Relaxed structures: R-3m Bi4Te3(10-14) on Fd-3m Si(100)

2 cells of Bi4Te3(10-14) on 9 of Si(100), with [1-210] along [01-3]; the film is strained by +3.4% and −4.7% in the plane and +0.4% along its normal. The learned potential PET-MAD placed the film on the substrate, for up to three pairs of terminations. DFT then relaxed up to 6 Å on each side of the interface, with the rest of the substrate held and the rest of the film rigid, and the same atoms of each slab alone.

The interface (56 Bi, 18 H, 153 Si and 42 Te atoms), relaxed in r2SCAN+rVV10:
269
Lattice="3.8403 7.6806 0 -15.3612 3.8403 0 0 0 64" pbc="T T F"
H -5.758 1.659 7.397
H -1.917 1.659 7.397
H -13.438 5.5 7.397
H -9.598 5.5 7.397
H -5.758 5.5 7.397
H -1.917 5.5 7.397
H 1.923 5.5 7.397
H -9.598 9.34 7.397
H -5.758 9.34 7.397
H -13.447 3.691 8.547
H -9.606 3.691 8.547
H -5.766 3.69 8.547
H -1.926 3.691 8.547
H -13.447 7.531 8.547
H -9.606 7.531 8.547
H -5.766 7.531 8.547
H -1.926 7.531 8.547
H 1.915 7.531 8.547
Si -5.761 2.223 8.771
Si -1.921 2.223 8.771
Si -13.441 6.063 8.771
Si -9.601 6.063 8.771
Si -5.761 6.063 8.771
Si -1.921 6.063 8.771
Si 1.92 6.063 8.771
Si -9.601 9.904 8.771
Si -5.761 9.904 8.771
Si -3.842 1.895 10.062
Si -0.001 1.895 10.062
Si -11.522 5.736 10.062
Si -7.682 5.736 10.062
Si -3.842 5.736 10.062
Si -0.001 5.736 10.062
Si -11.522 9.576 10.062
Si -7.682 9.576 10.062
Si -3.842 9.576 10.062
Si -11.521 3.818 11.419
Si -7.68 3.818 11.419
Si -3.84 3.818 11.419
Si 0 3.818 11.419
Si -11.521 7.658 11.419
Si -7.68 7.658 11.419
Si -3.84 7.658 11.419
Si 0 7.658 11.419
Si -11.521 11.498 11.419
Si -13.441 3.842 12.775
Si -9.601 3.842 12.775
Si -5.761 3.842 12.775
Si -1.921 3.842 12.775
Si 1.92 3.842 12.775
Si -9.601 7.683 12.775
Si -5.761 7.683 12.775
Si -1.921 7.683 12.775
Si 1.92 7.683 12.775
Si -5.76 1.92 14.129
Si -1.92 1.92 14.129
Si -13.441 5.76 14.129
Si -9.601 5.76 14.129
Si -5.76 5.76 14.129
Si -1.92 5.76 14.129
Si 1.92 5.76 14.129
Si -9.601 9.601 14.129
Si -5.76 9.601 14.129
Si -7.681 1.92 15.487
Si -3.84 1.92 15.487
Si 0 1.92 15.487
Si -11.521 5.76 15.487
Si -7.681 5.76 15.487
Si -3.84 5.76 15.487
Si 0 5.76 15.487
Si -11.521 9.601 15.487
Si -7.681 9.601 15.487
Si 0 0 16.845
Si -11.521 3.84 16.845
Si -7.681 3.84 16.845
Si -3.84 3.84 16.845
Si 0 3.84 16.845
Si -11.521 7.681 16.845
Si -7.681 7.681 16.845
Si -3.84 7.681 16.845
Si 0 7.681 16.845
Si -13.441 3.84 18.203
Si -9.601 3.84 18.203
Si -5.76 3.84 18.203
Si -1.92 3.84 18.203
Si 1.92 3.84 18.203
Si -9.601 7.681 18.203
Si -5.76 7.681 18.203
Si -1.92 7.681 18.203
Si 1.92 7.681 18.203
Si -5.76 1.92 19.56
Si -1.92 1.92 19.56
Si -13.441 5.76 19.56
Si -9.601 5.76 19.56
Si -5.76 5.76 19.56
Si -1.92 5.76 19.56
Si 1.92 5.76 19.56
Si -9.601 9.601 19.56
Si -5.76 9.601 19.56
Si -7.681 1.92 20.918
Si -3.84 1.92 20.918
Si 0 1.92 20.918
Si -11.521 5.76 20.918
Si -7.681 5.76 20.918
Si -3.84 5.76 20.918
Si 0 5.76 20.918
Si -11.521 9.601 20.918
Si -7.681 9.601 20.918
Si 0 0 22.276
Si -11.521 3.84 22.276
Si -7.681 3.84 22.276
Si -3.84 3.84 22.276
Si 0 3.84 22.276
Si -11.521 7.681 22.276
Si -7.681 7.681 22.276
Si -3.84 7.681 22.276
Si 0 7.681 22.276
Si -13.441 3.84 23.634
Si -9.601 3.84 23.634
Si -5.76 3.84 23.634
Si -1.92 3.84 23.634
Si 1.92 3.84 23.634
Si -9.601 7.681 23.634
Si -5.76 7.681 23.634
Si -1.92 7.681 23.634
Si 1.92 7.681 23.634
Si -5.76 1.92 24.991
Si -1.92 1.92 24.991
Si -13.441 5.76 24.991
Si -9.601 5.76 24.991
Si -5.76 5.76 24.991
Si -1.92 5.76 24.991
Si 1.92 5.76 24.991
Si -9.601 9.601 24.991
Si -5.76 9.601 24.991
Si -3.834 1.96 26.317
Si 0 5.697 26.32
Si -0.005 1.849 26.365
Si -7.67 1.929 26.37
Si -7.668 5.683 26.354
Si -11.537 5.824 26.354
Si -3.838 5.836 26.356
Si -11.535 9.587 26.362
Si -7.682 9.601 26.358
Si -7.676 7.611 27.648
Si 0.028 7.665 27.559
Si 0.016 3.768 27.697
Si -11.546 3.903 27.665
Si -3.836 3.908 27.658
Si -7.637 3.789 27.809
Si 3.771 7.613 27.773
Si -11.579 7.723 27.79
Si -3.82 7.74 27.787
Si -13.466 3.844 29.044
Si -1.929 3.798 29.006
Si -9.578 7.647 29.029
Si -1.778 7.73 29.009
Si -9.645 3.832 29.067
Si 1.781 7.623 29.096
Si -5.8 7.686 29.086
Si -5.635 3.798 29.154
Si 1.836 3.883 29.191
Si -1.364 5.748 30.201
Si -8.976 9.579 30.188
Si -6.574 9.604 30.233
Si -2.431 1.896 30.335
Si -4.922 1.874 30.393
Si -13.615 5.734 30.418
Si -9.613 5.75 30.42
Si -5.598 5.785 30.439
Si 1.072 5.794 30.483
Te -7.605 5.745 32.033
Bi -0.354 2.408 32.144
Bi -3.38 6.144 32.086
Bi -11.623 5.223 32.21
Bi -3.105 9.236 32.159
Te -6.365 9.922 32.737
Bi -9.315 9.114 32.873
Bi 1.58 6.458 33.272
Te -12.201 7.753 33.55
Te -14.647 3.894 33.665
Te -2.869 1.696 34.601
Te -0.86 5.356 34.596
Bi -2.138 8.947 35.015
Bi -4.168 5.156 35.079
Bi -7.016 4.106 35.506
Bi -5.11 7.983 35.569
Te -10.503 4.118 35.87
Te -8.462 7.856 35.992
Bi -11.322 6.905 36.478
Bi -9.356 10.717 36.55
Te 0.988 2.217 37.121
Te 2.86 6.084 37.101
Bi -2.073 1.34 37.515
Bi -0.153 5.181 37.515
Te -2.957 4.248 38.168
Te -1.037 8.089 38.168
Bi -6.405 3.958 38.479
Bi -4.485 7.798 38.479
Bi -9.17 2.957 39.15
Bi -7.25 6.797 39.15
Te -10.7 6.498 39.467
Te -8.78 10.338 39.467
Bi -13.503 5.558 40.114
Bi -11.583 9.398 40.114
Te -1.17 0.909 40.64
Te 0.75 4.749 40.64
Bi -2.279 3.926 41.157
Bi -0.359 7.767 41.157
Te -5.083 2.994 41.809
Te -3.162 6.835 41.809
Bi -8.53 2.703 42.121
Bi -6.61 6.544 42.121
Bi -9.376 5.543 42.791
Bi -7.456 9.383 42.791
Te -12.826 5.244 43.108
Te -10.906 9.084 43.108
Bi -0.268 0.463 43.755
Bi 1.653 4.304 43.755
Te -1.376 3.495 44.281
Te 0.544 7.335 44.281
Bi -4.404 2.672 44.798
Bi -2.484 6.513 44.798
Te -5.288 5.58 45.451
Te -3.368 9.421 45.451
Bi -8.736 5.29 45.762
Bi -6.816 9.13 45.762
Bi -11.501 4.289 46.433
Bi -9.581 8.129 46.433
Te -14.951 3.99 46.749
Te -13.031 7.83 46.749
Bi -0.473 3.05 47.397
Bi 1.447 6.89 47.397
Te -3.501 2.24 47.923
Te -1.581 6.081 47.923
Bi -4.61 5.258 48.44
Bi -2.69 9.099 48.44
Te -7.414 4.326 49.092
Te -5.494 8.167 49.092
Bi -10.862 4.035 49.404
Bi -8.941 7.876 49.404
Bi -11.707 6.875 50.074
Bi -9.787 10.715 50.074
Te 0.204 2.735 50.391
Te 2.124 6.576 50.391
Bi -2.599 1.795 51.038
Bi -0.678 5.636 51.038
Te -3.767 4.795 51.591
Te -1.847 8.635 51.591
Bi -6.823 3.968 52.098
Bi -4.903 7.808 52.098
Te -9.708 3.033 52.615
Te -7.788 6.873 52.615
Bi -11.166 6.324 52.99
Bi -9.246 10.165 52.99
Bi -13.91 5.291 53.78
Bi -11.99 9.132 53.78
Te -2.179 1.576 54.103
Te -0.259 5.416 54.103
Bi -3.065 4.443 54.579
Bi -1.145 8.284 54.579
Te -6.243 3.67 55.282
Te -4.323 7.51 55.282
Bi -9.161 2.769 55.494
Bi -7.241 6.609 55.494
Bi -13.037 4.761 56.601
Te -10.19 5.715 56.605
Bi -11.117 8.601 56.601
Te -8.27 9.555 56.605

The slab of Fd-3m Si(100) alone (18 H and 153 Si atoms), relaxed in r2SCAN+rVV10:
171
Lattice="3.8403 7.6806 0 -15.3612 3.8403 0 0 0 38.4" pbc="T T F"
H -5.758 1.659 7.67
H -1.917 1.659 7.67
H -13.438 5.5 7.67
H -9.598 5.5 7.67
H -5.758 5.5 7.67
H -1.917 5.5 7.67
H 1.923 5.5 7.67
H -9.598 9.34 7.67
H -5.758 9.34 7.67
H -13.447 3.691 8.819
H -9.606 3.691 8.819
H -5.766 3.69 8.819
H -1.926 3.691 8.819
H -13.447 7.531 8.819
H -9.606 7.531 8.819
H -5.766 7.531 8.819
H -1.926 7.531 8.819
H 1.915 7.531 8.819
Si -5.761 2.223 9.043
Si -1.921 2.223 9.043
Si -13.441 6.063 9.043
Si -9.601 6.063 9.043
Si -5.761 6.063 9.043
Si -1.921 6.063 9.043
Si 1.92 6.063 9.043
Si -9.601 9.904 9.043
Si -5.761 9.904 9.043
Si -3.842 1.895 10.334
Si -0.001 1.895 10.334
Si -11.522 5.736 10.334
Si -7.682 5.736 10.334
Si -3.842 5.736 10.334
Si -0.001 5.736 10.334
Si -11.522 9.576 10.334
Si -7.682 9.576 10.334
Si -3.842 9.576 10.334
Si -11.521 3.818 11.691
Si -7.68 3.818 11.691
Si -3.84 3.818 11.691
Si 0 3.818 11.691
Si -11.521 7.658 11.691
Si -7.68 7.658 11.691
Si -3.84 7.658 11.691
Si 0 7.658 11.691
Si -11.521 11.498 11.691
Si -13.441 3.842 13.047
Si -9.601 3.842 13.047
Si -5.761 3.842 13.047
Si -1.921 3.842 13.047
Si 1.92 3.842 13.047
Si -9.601 7.683 13.047
Si -5.761 7.683 13.047
Si -1.921 7.683 13.047
Si 1.92 7.683 13.047
Si -5.76 1.92 14.401
Si -1.92 1.92 14.401
Si -13.441 5.76 14.401
Si -9.601 5.76 14.401
Si -5.76 5.76 14.401
Si -1.92 5.76 14.401
Si 1.92 5.76 14.401
Si -9.601 9.601 14.401
Si -5.76 9.601 14.401
Si -7.681 1.92 15.759
Si -3.84 1.92 15.759
Si 0 1.92 15.759
Si -11.521 5.76 15.759
Si -7.681 5.76 15.759
Si -3.84 5.76 15.759
Si 0 5.76 15.759
Si -11.521 9.601 15.759
Si -7.681 9.601 15.759
Si 0 0 17.117
Si -11.521 3.84 17.117
Si -7.681 3.84 17.117
Si -3.84 3.84 17.117
Si 0 3.84 17.117
Si -11.521 7.681 17.117
Si -7.681 7.681 17.117
Si -3.84 7.681 17.117
Si 0 7.681 17.117
Si -13.441 3.84 18.475
Si -9.601 3.84 18.475
Si -5.76 3.84 18.475
Si -1.92 3.84 18.475
Si 1.92 3.84 18.475
Si -9.601 7.681 18.475
Si -5.76 7.681 18.475
Si -1.92 7.681 18.475
Si 1.92 7.681 18.475
Si -5.76 1.92 19.832
Si -1.92 1.92 19.832
Si -13.441 5.76 19.832
Si -9.601 5.76 19.832
Si -5.76 5.76 19.832
Si -1.92 5.76 19.832
Si 1.92 5.76 19.832
Si -9.601 9.601 19.832
Si -5.76 9.601 19.832
Si -7.681 1.92 21.19
Si -3.84 1.92 21.19
Si 0 1.92 21.19
Si -11.521 5.76 21.19
Si -7.681 5.76 21.19
Si -3.84 5.76 21.19
Si 0 5.76 21.19
Si -11.521 9.601 21.19
Si -7.681 9.601 21.19
Si 0 0 22.548
Si -11.521 3.84 22.548
Si -7.681 3.84 22.548
Si -3.84 3.84 22.548
Si 0 3.84 22.548
Si -11.521 7.681 22.548
Si -7.681 7.681 22.548
Si -3.84 7.681 22.548
Si 0 7.681 22.548
Si -13.441 3.84 23.906
Si -9.601 3.84 23.906
Si -5.76 3.84 23.906
Si -1.92 3.84 23.906
Si 1.92 3.84 23.906
Si -9.601 7.681 23.906
Si -5.76 7.681 23.906
Si -1.92 7.681 23.906
Si 1.92 7.681 23.906
Si -5.76 1.92 25.263
Si -1.92 1.92 25.263
Si -13.441 5.76 25.263
Si -9.601 5.76 25.263
Si -5.76 5.76 25.263
Si -1.92 5.76 25.263
Si 1.92 5.76 25.263
Si -9.601 9.601 25.263
Si -5.76 9.601 25.263
Si -3.841 1.831 26.633
Si -7.673 1.98 26.605
Si 0.004 1.997 26.614
Si -11.513 5.692 26.621
Si -3.838 5.69 26.62
Si -7.678 5.836 26.606
Si -0.008 5.832 26.628
Si -11.532 9.539 26.606
Si -7.679 9.601 26.671
Si -0.008 0.007 27.847
Si -3.785 7.681 27.865
Si -3.819 3.718 27.984
Si -7.635 3.946 27.958
Si 0.009 3.954 27.997
Si -11.581 7.584 27.985
Si -11.532 3.823 28.079
Si -7.673 7.694 28.064
Si -0.006 7.669 28.135
Si -13.545 3.917 29.346
Si -5.663 7.686 29.345
Si -5.76 3.755 29.367
Si 1.897 3.834 29.406
Si -1.929 3.917 29.378
Si -9.532 4.003 29.396
Si -9.625 7.551 29.409
Si 2.032 7.572 29.381
Si -2.028 7.667 29.42
Si -0.933 1.925 30.136
Si -4.694 5.703 30.109
Si -10.603 9.564 30.074
Si -4.724 9.681 30.103
Si -6.355 1.916 30.723
Si 2.55 5.703 30.74
Si -14.044 5.775 30.697
Si -10.364 5.762 30.733
Si -2.49 5.758 30.766

The strained slab of R-3m Bi4Te3(10-14) alone (56 Bi and 42 Te atoms), relaxed in r2SCAN+rVV10:
98
Lattice="3.8403 7.6806 0 -15.3612 3.8403 0 0 0 38.4" pbc="T T F"
Te -6.348 9.487 6.796
Bi -3.549 8.589 6.971
Bi -4.472 5.713 7.061
Te -7.607 5.452 7.197
Bi -10.653 4.509 7.96
Bi -8.756 8.038 7.978
Te -13.906 3.51 8.385
Te -12.021 7.383 8.387
Bi 0.328 2.607 9.062
Bi 2.312 6.478 9.094
Te -2.56 1.653 9.547
Te -0.607 5.487 9.537
Bi -2.378 9 9.777
Bi -4.114 5.217 10.004
Bi -6.941 4.215 10.465
Bi -5.083 8.019 10.581
Te -10.35 3.964 10.838
Te -8.471 7.788 10.944
Bi -9.396 10.685 11.347
Bi -11.331 6.829 11.403
Te 0.963 2.172 11.954
Te 2.884 6.013 11.983
Bi -2.15 1.295 12.552
Bi -0.23 5.136 12.552
Te -3.034 4.204 13.204
Te -1.114 8.044 13.204
Bi -6.482 3.913 13.516
Bi -4.562 7.753 13.516
Bi -9.247 2.912 14.186
Bi -7.327 6.752 14.186
Te -10.777 6.453 14.503
Te -8.857 10.293 14.503
Bi -13.58 5.513 15.15
Bi -11.66 9.353 15.15
Te -1.247 0.864 15.676
Te 0.673 4.704 15.676
Bi -2.356 3.882 16.193
Bi -0.436 7.722 16.193
Te -5.16 2.949 16.846
Te -3.239 6.79 16.846
Bi -8.607 2.659 17.157
Bi -6.687 6.499 17.157
Bi -9.453 5.498 17.828
Bi -7.533 9.338 17.828
Te -12.903 5.199 18.144
Te -10.983 9.039 18.144
Bi -0.344 0.419 18.792
Bi 1.576 4.259 18.792
Te -1.452 3.45 19.318
Te 0.468 7.29 19.318
Bi -4.481 2.627 19.834
Bi -2.561 6.468 19.834
Te -5.365 5.536 20.487
Te -3.445 9.376 20.487
Bi -8.813 5.245 20.799
Bi -6.893 9.085 20.799
Bi -11.578 4.244 21.469
Bi -9.658 8.084 21.469
Te -15.028 3.945 21.786
Te -13.108 7.785 21.786
Bi -0.55 3.005 22.433
Bi 1.37 6.845 22.433
Te -3.578 2.196 22.959
Te -1.658 6.036 22.959
Bi -4.687 5.214 23.476
Bi -2.767 9.054 23.476
Te -7.491 4.282 24.129
Te -5.57 8.122 24.129
Bi -10.939 3.991 24.44
Bi -9.018 7.831 24.44
Bi -11.784 6.83 25.111
Bi -9.864 10.67 25.111
Te 0.127 2.691 25.427
Te 2.048 6.531 25.427
Bi -2.675 1.751 26.075
Bi -0.755 5.591 26.075
Te -3.844 4.75 26.627
Te -1.924 8.59 26.627
Bi -6.9 3.923 27.134
Bi -4.98 7.764 27.134
Te -9.784 2.988 27.652
Te -7.864 6.828 27.652
Bi -11.243 6.279 28.027
Bi -9.323 10.12 28.027
Bi -13.987 5.247 28.816
Bi -12.067 9.087 28.816
Te -2.256 1.531 29.14
Te -0.336 5.371 29.14
Bi -3.142 4.399 29.616
Bi -1.222 8.239 29.616
Te -6.32 3.625 30.319
Te -4.4 7.465 30.319
Bi -9.238 2.724 30.53
Bi -7.318 6.564 30.53
Bi -13.114 4.716 31.638
Te -10.267 5.67 31.642
Bi -11.194 8.556 31.638
Te -8.347 9.511 31.642
